Relaxed structures: Al0.1875Ga0.8125As0.3125Sb0.6875/InAs on InAs(001)

Each layer is strained to the substrate's lattice, and an alloy is one quasirandom cell.

Bulk Al0.1875Ga0.8125As0.3125Sb0.6875, strained in its (001) plane (3 Al, 5 As, 13 Ga and 11 Sb atoms), relaxed in r2SCAN+rVV10:
32
Lattice="8.6069 0 0 0 8.6069 0 0 0 11.7414" pbc="T T T"
Ga 4.305 4.414 0.598
Ga 4.32 8.506 0.633
Al 8.593 0.009 0.739
Ga 0 4.291 0.704
Sb 6.411 0.002 2.212
Sb 2.189 4.308 2.195
Sb 6.419 4.306 2.194
Sb 2.197 8.604 2.218
Ga 2.158 6.446 3.728
Ga 6.449 6.464 3.699
Ga 6.335 2.142 3.752
Ga 2.277 2.161 3.775
As 4.326 2.137 5.223
Sb 8.59 2.143 5.2
Sb 4.322 6.451 5.221
Sb 8.588 6.47 5.22
Ga 4.393 4.2 6.62
Ga 4.316 0.081 6.672
Ga 8.498 4.308 6.701
Al 8.602 0.001 6.793
As 2.19 0.006 8.063
As 6.422 0.008 8.068
Sb 2.175 4.294 8.068
As 6.416 4.296 8.073
Ga 6.436 2.149 9.393
Ga 6.353 6.463 9.44
Ga 2.161 2.056 9.459
Al 2.272 6.561 9.498
Sb 4.313 2.139 10.943
Sb 8.589 2.139 10.924
As 4.32 6.479 10.913
Sb 8.595 6.464 10.923

A superlattice of the two layers (4 Al, 30 As, 20 Ga, 24 In and 18 Sb atoms), relaxed in r2SCAN:
96
Lattice="8.6069 0 0 0 8.6069 0 0 0 35.8717" pbc="T T T"
Al 0.017 0.026 0.685
Ga 0.002 4.263 0.75
Ga 4.303 4.303 0.703
Ga 4.289 8.602 0.697
Sb 6.445 0.028 2.187
Sb 6.435 4.277 2.246
Sb 2.164 0.022 2.251
Sb 2.175 4.275 2.253
Ga 2.153 6.451 3.726
Ga 6.455 6.485 3.675
Ga 2.252 2.149 3.832
Ga 6.365 2.12 3.787
As 4.332 2.129 5.23
Sb 4.328 6.46 5.202
Sb 8.584 6.473 5.216
Sb 8.588 2.135 5.256
Ga 4.399 4.207 6.604
Ga 4.318 0.075 6.669
Ga 8.497 4.319 6.71
Al 8.603 8.592 6.81
As 2.194 0 8.058
As 6.42 0.002 8.062
Sb 2.182 4.302 8.059
As 6.412 4.303 8.065
Ga 2.164 2.056 9.442
Ga 6.435 2.15 9.371
Ga 6.354 6.465 9.426
Al 2.276 6.565 9.491
Sb 4.319 2.138 10.922
Sb 8.585 2.138 10.897
As 4.326 6.483 10.89
Sb 8.592 6.471 10.901
Ga 4.305 4.419 12.302
Ga 4.337 8.504 12.349
Ga 8.605 4.294 12.407
Al 8.577 0.012 12.459
Sb 2.199 -0.001 13.899
Sb 2.189 4.319 13.883
Sb 6.417 4.315 13.888
Sb 6.409 8.605 13.96
Ga 2.284 2.164 15.437
Ga 6.453 6.439 15.437
Ga 2.151 6.458 15.413
Ga 6.32 2.176 15.461
Sb 0.005 2.162 16.835
As 4.295 2.166 16.899
Sb 4.295 6.446 16.918
Sb 0.005 6.451 16.923
In 4.301 0.092 18.54
In 0 0.036 18.617
In 4.297 4.215 18.563
In 0.005 4.273 18.632
As 2.171 0.028 20.099
As 6.434 0.029 20.095
As 2.17 4.276 20.117
As 6.436 4.277 20.105
In 2.171 6.46 21.597
In 6.434 6.459 21.592
In 2.152 2.148 21.656
In 6.453 2.15 21.651
As 4.304 6.457 23.136
As 8.605 6.457 23.096
As 4.304 2.15 23.163
As 8.605 2.15 23.158
In -0.001 4.32 24.646
In 8.606 8.59 24.649
In 4.303 4.31 24.662
In 4.303 8.6 24.664
As 2.148 4.309 26.17
As 6.458 4.309 26.169
As 2.147 8.6 26.171
As 6.458 8.6 26.17
In 2.151 2.151 27.683
In 6.455 2.15 27.68
In 2.15 6.454 27.692
In 6.456 6.455 27.69
As 4.305 2.149 29.203
As 8.605 2.149 29.196
As 4.305 6.456 29.202
As 8.605 6.455 29.205
In 8.606 0 30.717
In 4.307 4.306 30.717
In 8.603 4.3 30.712
In 4.305 8.601 30.725
As 2.149 4.305 32.221
As 6.458 4.305 32.235
As 2.148 8.601 32.236
As 6.46 8.601 32.241
In 2.16 2.158 33.732
In 6.448 2.152 33.746
In 2.137 6.445 33.75
In 6.471 6.449 33.762
As 0.007 2.156 35.257
As 4.297 2.152 35.267
As 0.007 6.439 35.322
As 4.298 6.45 35.264
